Relaxed structures from a DFT study of the etch step (*Ge)2(*SiH)GeF + HF(g) + H2O(g) → (*Ge)(*SiH)GeF2 + *GeH + H2O(g) (HF breaking the Ge-Ge back bond, with H2O as the proton's relay) on Si0.5Ge0.5(100)-(2×1), with one H on each dimer atom

They can include metastable forms and reference structures, such as a clean host or a free molecule. Learned potentials proposed many of the starting structures, and made any amorphous part.

A slab (FGe28H23Si28), relaxed in r2SCAN+rVV10 with the first 32 atoms held:
80
Lattice="11.0667 0 0 0 11.0667 0 0 0 27.5" pbc="T T F"
H 3.598 0.842 6.015
H 9.121 0.841 6.005
H 4.704 1.916 6.021
H 10.257 1.954 6.036
H 0.807 3.582 6.037
H 6.372 3.599 6.017
H 1.93 4.685 6.029
H 7.483 4.721 6.046
H 9.133 6.326 6.044
H 3.584 6.371 6
H 4.724 7.489 6.036
H 10.237 7.505 6.044
H 0.831 9.102 6.049
H 6.342 9.119 6.042
H 1.928 10.234 6.017
H 7.467 10.225 6.018
Ge 2.767 0 6.959
Ge 8.3 0 6.959
Si 0 2.767 6.959
Ge 5.533 2.767 6.959
Ge 2.767 5.533 6.959
Si 8.3 5.533 6.959
Si 0 8.3 6.959
Si 5.533 8.3 6.959
Si 1.383 1.383 8.343
Ge 6.917 1.383 8.343
Si 4.15 4.15 8.343
Ge 9.683 4.15 8.343
Si 1.383 6.917 8.343
Si 6.917 6.917 8.343
Ge 4.15 9.683 8.343
Ge 9.683 9.683 8.343
Si 2.728 2.806 9.674
Si 0.049 5.512 9.702
Ge 5.533 5.534 9.723
Ge 2.753 8.278 9.742
Si 8.258 8.301 9.687
Si 5.55 11.048 9.714
Ge 11.064 0.046 9.76
Ge 8.332 2.741 9.787
Ge 4.12 1.384 10.988
Ge 9.664 6.899 10.987
Si 1.369 4.127 11.13
Si 6.934 4.164 11.062
Si 1.395 9.702 11.055
Si 9.714 1.399 11.23
Ge 4.161 6.921 11.223
Ge 6.905 9.664 11.164
Ge 5.537 2.778 12.371
Si 8.277 5.545 12.363
Ge 11.051 8.325 12.361
Si 2.767 11.058 12.356
Si 0.044 2.762 12.574
Ge 2.723 5.494 12.613
Si 5.535 8.312 12.64
Ge 8.343 11.05 12.63
Si 1.458 1.286 13.823
Ge 9.658 4.246 13.847
Si 6.986 6.849 13.846
Si 4.075 9.776 13.839
Ge 6.819 1.406 13.932
Ge 4.214 4.078 13.948
Ge 1.282 6.988 13.926
Si 9.781 9.606 13.913
Si 4.981 0.453 15.121
Ge 7.754 3.342 15.089
Si 6.036 5.105 15.114
Si 10.524 6.058 15.144
Ge 8.796 7.786 15.126
Ge 2.26 8.877 15.123
Si 0.506 10.593 15.075
Ge 3.253 2.18 15.151
H 5.338 0.037 16.507
H 5.727 5.482 16.523
H 10.868 5.657 16.537
H 0.161 11.005 16.466
H 2.825 2.524 16.584
H 8.37 8.159 16.553
H 2.661 8.534 16.566
F 8.213 2.966 16.747

A slab (F2Ge28H26OSi28), relaxed in r2SCAN+rVV10 with the first 32 atoms held:
85
Lattice="11.0667 0 0 0 11.0667 0 0 0 27.5" pbc="T T F"
H 3.598 0.842 6.015
H 9.121 0.841 6.005
H 4.704 1.916 6.021
H 10.257 1.954 6.036
H 0.807 3.582 6.037
H 6.372 3.599 6.017
H 1.93 4.685 6.029
H 7.483 4.721 6.046
H 9.133 6.326 6.044
H 3.584 6.371 6
H 4.724 7.489 6.036
H 10.237 7.505 6.044
H 0.831 9.102 6.049
H 6.342 9.119 6.042
H 1.928 10.234 6.017
H 7.467 10.225 6.018
Ge 2.767 0 6.959
Ge 8.3 0 6.959
Si 0 2.767 6.959
Ge 5.533 2.767 6.959
Ge 2.767 5.533 6.959
Si 8.3 5.533 6.959
Si 0 8.3 6.959
Si 5.533 8.3 6.959
Si 1.383 1.383 8.343
Ge 6.917 1.383 8.343
Si 4.15 4.15 8.343
Ge 9.683 4.15 8.343
Si 1.383 6.917 8.343
Si 6.917 6.917 8.343
Ge 4.15 9.683 8.343
Ge 9.683 9.683 8.343
Si 2.729 2.805 9.674
Si 0.049 5.512 9.701
Ge 5.532 5.535 9.722
Ge 2.753 8.28 9.742
Si 8.258 8.303 9.687
Si 5.55 11.048 9.715
Ge 11.065 0.044 9.761
Ge 8.332 2.739 9.787
Ge 4.124 1.385 10.991
Ge 9.669 6.905 10.985
Si 1.368 4.126 11.127
Si 6.933 4.163 11.06
Si 1.394 9.7 11.058
Si 9.708 1.389 11.23
Ge 4.164 6.924 11.222
Ge 6.909 9.671 11.166
Ge 5.546 2.775 12.378
Si 8.276 5.55 12.352
Ge 11.043 8.335 12.368
Si 2.768 11.057 12.357
Si 0.042 2.752 12.565
Ge 2.72 5.497 12.605
Si 5.538 8.318 12.639
Ge 8.345 11.044 12.648
Si 1.451 1.28 13.822
Ge 9.665 4.247 13.827
Si 6.992 6.857 13.84
Si 4.076 9.777 13.843
Ge 4.205 4.078 13.935
Ge 1.282 6.988 13.918
Si 9.775 9.6 13.938
Ge 6.818 1.393 13.954
Si 4.968 0.459 15.131
Ge 3.242 2.184 15.143
Ge 7.742 3.37 15.05
Si 6.021 5.119 15.092
Si 10.528 6.047 15.133
Ge 8.802 7.769 15.138
Ge 2.259 8.874 15.122
Si 0.503 10.589 15.083
F 8.153 10.795 16.12
H 5.296 0.055 16.528
H 5.737 5.476 16.513
H 10.88 5.627 16.519
H 0.177 11.005 16.478
H 2.811 2.538 16.576
H 8.381 8.088 16.575
H 2.665 8.526 16.564
F 8.213 3.129 16.78
H 8.329 0.149 16.986
H 8.481 1.846 17.831
O 8.586 0.952 18.216
H 7.881 0.859 18.863

A slab (F2Ge28H26OSi28), relaxed in r2SCAN+rVV10 with the first 32 atoms held:
85
Lattice="11.0667 0 0 0 11.0667 0 0 0 27.5" pbc="T T F"
H 3.598 0.842 6.015
H 9.121 0.841 6.005
H 4.704 1.916 6.021
H 10.257 1.954 6.036
H 0.807 3.582 6.037
H 6.372 3.599 6.017
H 1.93 4.685 6.029
H 7.483 4.721 6.046
H 9.133 6.326 6.044
H 3.584 6.371 6
H 4.724 7.489 6.036
H 10.237 7.505 6.044
H 0.831 9.102 6.049
H 6.342 9.119 6.042
H 1.928 10.234 6.017
H 7.467 10.225 6.018
Ge 2.767 0 6.959
Ge 8.3 0 6.959
Si 0 2.767 6.959
Ge 5.533 2.767 6.959
Ge 2.767 5.533 6.959
Si 8.3 5.533 6.959
Si 0 8.3 6.959
Si 5.533 8.3 6.959
Si 1.383 1.383 8.343
Ge 6.917 1.383 8.343
Si 4.15 4.15 8.343
Ge 9.683 4.15 8.343
Si 1.383 6.917 8.343
Si 6.917 6.917 8.343
Ge 4.15 9.683 8.343
Ge 9.683 9.683 8.343
Si 2.732 2.805 9.675
Si 0.053 5.511 9.702
Ge 5.532 5.533 9.724
Ge 2.754 8.276 9.741
Si 8.258 8.304 9.685
Si 5.55 11.05 9.716
Ge 11.062 0.046 9.759
Ge 8.328 2.742 9.787
Ge 4.125 1.388 10.996
Ge 9.666 6.903 10.979
Si 1.377 4.128 11.13
Si 6.93 4.162 11.066
Si 1.396 9.702 11.051
Si 9.708 1.399 11.226
Ge 4.161 6.918 11.225
Ge 6.903 9.665 11.165
Si 8.275 5.553 12.35
Ge 5.535 2.784 12.395
Ge 11.054 8.324 12.358
Si 2.766 11.056 12.351
Si 0.046 2.759 12.56
Ge 2.733 5.487 12.625
Si 5.534 8.31 12.639
Ge 8.337 11.052 12.634
Si 1.456 1.288 13.811
Ge 9.666 4.253 13.817
Si 6.981 6.841 13.843
Si 4.076 9.776 13.834
Ge 1.284 6.988 13.924
Si 9.78 9.604 13.908
Ge 6.815 1.401 13.958
Ge 4.215 4.074 13.987
Si 4.956 0.455 15.132
Ge 7.774 3.357 15.066
Si 6.046 5.109 15.144
Si 10.524 6.055 15.134
Ge 8.794 7.781 15.115
Ge 2.259 8.879 15.119
Si 0.505 10.596 15.063
Ge 3.227 2.175 15.169
H 5.77 5.533 16.542
H 10.86 5.644 16.527
H 8.371 8.155 16.546
H 0.159 11.01 16.455
H 5.307 11.063 16.508
H 2.743 2.497 16.584
H 2.657 8.541 16.564
F 8.426 2.984 16.701
F 5.388 2.835 17.173
H 5.977 2.328 17.763
H 7.798 1.99 17.98
H 7.084 0.677 18.385
O 7.076 1.628 18.527

A slab (F2Ge28H26OSi28), relaxed in r2SCAN+rVV10 with the first 32 atoms held:
85
Lattice="11.0667 0 0 0 11.0667 0 0 0 27.5" pbc="T T F"
H 3.598 0.842 6.015
H 9.121 0.841 6.005
H 4.704 1.916 6.021
H 10.257 1.954 6.036
H 0.807 3.582 6.037
H 6.372 3.599 6.017
H 1.93 4.685 6.029
H 7.483 4.721 6.046
H 9.133 6.326 6.044
H 3.584 6.371 6
H 4.724 7.489 6.036
H 10.237 7.505 6.044
H 0.831 9.102 6.049
H 6.342 9.119 6.042
H 1.928 10.234 6.017
H 7.467 10.225 6.018
Ge 2.767 0 6.959
Ge 8.3 0 6.959
Si 0 2.767 6.959
Ge 5.533 2.767 6.959
Ge 2.767 5.533 6.959
Si 8.3 5.533 6.959
Si 0 8.3 6.959
Si 5.533 8.3 6.959
Si 1.383 1.383 8.343
Ge 6.917 1.383 8.343
Si 4.15 4.15 8.343
Ge 9.683 4.15 8.343
Si 1.383 6.917 8.343
Si 6.917 6.917 8.343
Ge 4.15 9.683 8.343
Ge 9.683 9.683 8.343
Si 2.723 2.805 9.672
Si 0.048 5.509 9.702
Ge 5.533 5.534 9.721
Ge 2.752 8.28 9.741
Si 8.261 8.302 9.685
Si 5.553 11.049 9.712
Ge 11.064 0.047 9.764
Ge 8.334 2.74 9.791
Ge 4.116 1.381 10.981
Ge 9.665 6.899 10.985
Si 1.353 4.112 11.131
Si 6.936 4.167 11.062
Si 1.396 9.702 11.059
Si 9.717 1.401 11.239
Ge 4.16 6.92 11.219
Ge 6.923 9.679 11.161
Ge 5.527 2.781 12.361
Si 8.28 5.548 12.365
Ge 11.052 8.321 12.362
Si 2.771 11.059 12.359
Si 0.038 2.751 12.605
Ge 2.708 5.484 12.59
Si 5.548 8.324 12.615
Ge 8.359 11.056 12.651
Si 1.461 1.264 13.846
Si 6.984 6.87 13.827
Si 4.093 9.766 13.82
Ge 6.819 1.428 13.927
Ge 4.194 4.081 13.928
Ge 9.647 4.25 13.871
Ge 1.287 6.972 13.911
Si 9.808 9.607 13.929
Si 4.981 0.457 15.1
Ge 7.692 3.403 15.074
Si 5.987 5.153 15.082
Si 10.528 6.065 15.149
Ge 8.796 7.79 15.121
Ge 2.298 8.838 15.098
Si 0.556 10.549 15.101
Ge 3.253 2.184 15.152
F 9.737 1.432 15.501
H 9.253 1.014 16.251
H 5.35 0.035 16.49
H 5.677 5.528 16.492
H 10.874 5.673 16.544
H 8.361 8.165 16.549
H 2.726 8.47 16.528
H 0.311 10.851 16.536
H 2.846 2.527 16.592
F 7.935 3.126 16.838
H 7.686 11.057 17.144
O 8.4 0.59 17.387
H 7.992 1.471 17.483

A slab (F2Ge28H26OSi28), relaxed in r2SCAN+rVV10 with the first 32 atoms held:
85
Lattice="11.0667 0 0 0 11.0667 0 0 0 27.5" pbc="T T F"
H 3.598 0.842 6.015
H 9.121 0.841 6.005
H 4.704 1.916 6.021
H 10.257 1.954 6.036
H 0.807 3.582 6.037
H 6.372 3.599 6.017
H 1.93 4.685 6.029
H 7.483 4.721 6.046
H 9.133 6.326 6.044
H 3.584 6.371 6
H 4.724 7.489 6.036
H 10.237 7.505 6.044
H 0.831 9.102 6.049
H 6.342 9.119 6.042
H 1.928 10.234 6.017
H 7.467 10.225 6.018
Ge 2.767 0 6.959
Ge 8.3 0 6.959
Si 0 2.767 6.959
Ge 5.533 2.767 6.959
Ge 2.767 5.533 6.959
Si 8.3 5.533 6.959
Si 0 8.3 6.959
Si 5.533 8.3 6.959
Si 1.383 1.383 8.343
Ge 6.917 1.383 8.343
Si 4.15 4.15 8.343
Ge 9.683 4.15 8.343
Si 1.383 6.917 8.343
Si 6.917 6.917 8.343
Ge 4.15 9.683 8.343
Ge 9.683 9.683 8.343
Si 2.729 2.805 9.674
Si 0.049 5.512 9.701
Ge 5.532 5.535 9.722
Ge 2.753 8.28 9.742
Si 8.258 8.303 9.687
Si 5.55 11.048 9.714
Ge 11.064 0.044 9.76
Ge 8.332 2.739 9.787
Ge 4.123 1.385 10.991
Ge 9.669 6.904 10.986
Si 1.368 4.126 11.127
Si 6.933 4.163 11.06
Si 1.394 9.7 11.058
Si 9.707 1.39 11.23
Ge 4.164 6.924 11.222
Ge 6.909 9.671 11.166
Ge 5.546 2.774 12.377
Si 8.276 5.549 12.354
Ge 11.044 8.334 12.369
Si 2.768 11.057 12.356
Si 0.042 2.752 12.565
Ge 2.72 5.497 12.605
Si 5.539 8.318 12.639
Ge 8.346 11.043 12.647
Si 1.45 1.279 13.822
Ge 9.665 4.246 13.829
Si 6.993 6.857 13.841
Si 4.075 9.776 13.841
Ge 4.205 4.078 13.934
Ge 1.282 6.987 13.919
Si 9.776 9.599 13.937
Ge 6.819 1.394 13.953
Si 4.967 0.459 15.127
Ge 3.241 2.185 15.141
Ge 7.741 3.369 15.052
Si 6.022 5.118 15.091
Si 10.528 6.048 15.135
Ge 8.803 7.77 15.14
Ge 2.259 8.875 15.122
Si 0.503 10.589 15.084
F 8.147 10.789 16.108
H 5.293 0.055 16.525
H 5.736 5.475 16.512
H 10.88 5.627 16.521
H 0.178 11.006 16.478
H 2.814 2.536 16.576
H 8.382 8.09 16.576
H 2.667 8.526 16.563
F 8.204 3.123 16.782
H 8.083 0.14 16.992
H 8.059 1.837 17.859
O 8.009 0.939 18.246
H 7.15 0.88 18.673

A slab (F2Ge28H24Si28), relaxed in r2SCAN+rVV10 with the first 32 atoms held:
82
Lattice="11.0667 0 0 0 11.0667 0 0 0 27.5" pbc="T T F"
H 3.598 0.842 6.015
H 9.121 0.841 6.005
H 4.704 1.916 6.021
H 10.257 1.954 6.036
H 0.807 3.582 6.037
H 6.372 3.599 6.017
H 1.93 4.685 6.029
H 7.483 4.721 6.046
H 9.133 6.326 6.044
H 3.584 6.371 6
H 4.724 7.489 6.036
H 10.237 7.505 6.044
H 0.831 9.102 6.049
H 6.342 9.119 6.042
H 1.928 10.234 6.017
H 7.467 10.225 6.018
Ge 2.767 0 6.959
Ge 8.3 0 6.959
Si 0 2.767 6.959
Ge 5.533 2.767 6.959
Ge 2.767 5.533 6.959
Si 8.3 5.533 6.959
Si 0 8.3 6.959
Si 5.533 8.3 6.959
Si 1.383 1.383 8.343
Ge 6.917 1.383 8.343
Si 4.15 4.15 8.343
Ge 9.683 4.15 8.343
Si 1.383 6.917 8.343
Si 6.917 6.917 8.343
Ge 4.15 9.683 8.343
Ge 9.683 9.683 8.343
Si 2.714 2.81 9.683
Si 0.043 5.511 9.711
Ge 5.542 5.534 9.724
Ge 2.757 8.278 9.74
Si 8.268 8.275 9.679
Si 5.544 11.054 9.707
Ge 11.065 0.057 9.757
Ge 8.335 2.745 9.788
Ge 4.123 1.4 10.989
Ge 9.659 6.883 11.018
Si 1.401 9.715 11.042
Si 6.956 4.179 11.071
Ge 6.899 9.633 11.112
Si 9.71 1.402 11.233
Si 1.341 4.123 11.155
Ge 4.166 6.915 11.22
Ge -0.001 8.337 12.343
Si 2.766 0.006 12.351
Ge 5.556 2.797 12.362
Si 8.271 5.538 12.432
Si 0.007 2.761 12.635
Ge 2.728 5.488 12.605
Si 5.534 8.328 12.623
Ge 8.345 10.985 12.55
Si 1.466 1.291 13.837
Ge 6.79 1.297 13.801
Si 4.077 9.79 13.828
Ge 4.222 4.067 13.941
Si 6.983 6.905 13.866
Ge 1.318 7.02 13.891
Si 9.791 9.614 13.888
Ge 9.664 4.294 13.973
H 7.746 2.18 14.612
Si 5.003 0.442 15.114
Ge 8.824 7.826 15.143
Ge 2.275 8.889 15.11
Si 0.509 10.594 15.068
Ge 3.275 2.171 15.159
Si 5.873 5.281 15.166
Si 10.601 6.146 15.164
Ge 7.894 4.049 15.735
H 5.403 0.026 16.486
H 5.376 5.813 16.467
H 11.036 5.791 16.539
H 2.673 8.53 16.548
H 0.154 10.994 16.46
H 2.86 2.524 16.593
H 8.407 8.239 16.557
F 7.765 2.707 16.843
F 8.496 5.215 16.926

A slab (F2Ge28H24Si28), relaxed in r2SCAN+rVV10 with the first 32 atoms held:
82
Lattice="11.0667 0 0 0 11.0667 0 0 0 27.5" pbc="T T F"
H 3.598 0.842 6.015
H 9.121 0.841 6.005
H 4.704 1.916 6.021
H 10.257 1.954 6.036
H 0.807 3.582 6.037
H 6.372 3.599 6.017
H 1.93 4.685 6.029
H 7.483 4.721 6.046
H 9.133 6.326 6.044
H 3.584 6.371 6
H 4.724 7.489 6.036
H 10.237 7.505 6.044
H 0.831 9.102 6.049
H 6.342 9.119 6.042
H 1.928 10.234 6.017
H 7.467 10.225 6.018
Ge 2.767 0 6.959
Ge 8.3 0 6.959
Si 0 2.767 6.959
Ge 5.533 2.767 6.959
Ge 2.767 5.533 6.959
Si 8.3 5.533 6.959
Si 0 8.3 6.959
Si 5.533 8.3 6.959
Si 1.383 1.383 8.343
Ge 6.917 1.383 8.343
Si 4.15 4.15 8.343
Ge 9.683 4.15 8.343
Si 1.383 6.917 8.343
Si 6.917 6.917 8.343
Ge 4.15 9.683 8.343
Ge 9.683 9.683 8.343
Si 2.752 2.796 9.663
Si 0.042 5.518 9.695
Ge 5.532 5.528 9.724
Ge 2.754 8.277 9.741
Si 8.254 8.311 9.697
Si 5.551 11.054 9.722
Ge 11.056 0.045 9.759
Ge 8.329 2.738 9.788
Ge 4.135 1.39 11.015
Ge 9.649 6.894 10.994
Si 1.386 9.698 11.046
Si 1.399 4.134 11.076
Si 6.921 4.145 11.068
Si 9.715 1.407 11.233
Ge 4.167 6.921 11.22
Ge 6.91 9.692 11.191
Si 2.761 11.045 12.345
Ge 5.54 2.789 12.432
Si 8.261 5.519 12.362
Ge 11.035 8.329 12.358
Si 0.109 2.765 12.501
Ge 2.701 5.501 12.589
Si 5.541 8.308 12.639
Ge 8.347 0.023 12.69
Ge 9.758 4.259 13.739
Si 1.453 1.278 13.802
Si 6.991 6.835 13.847
Si 4.049 9.746 13.821
Ge 1.262 6.984 13.917
Si 9.775 9.597 13.931
Ge 6.77 1.407 14.038
Ge 4.145 4.084 13.955
H 8.902 3.252 14.521
Si 4.906 0.398 15.139
Si 10.53 6.027 15.143
Ge 8.803 7.759 15.137
Ge 2.245 8.86 15.114
Si 0.505 10.591 15.069
Ge 3.214 2.16 15.166
Si 5.845 5.259 15.166
Ge 7.008 3.202 15.757
H 10.883 5.596 16.523
H 5.375 5.82 16.465
H 0.173 11.014 16.46
H 5.236 11.006 16.515
H 2.754 2.507 16.584
H 8.372 8.121 16.564
H 2.656 8.516 16.553
F 8.381 3.326 16.826
F 5.836 2.628 16.952
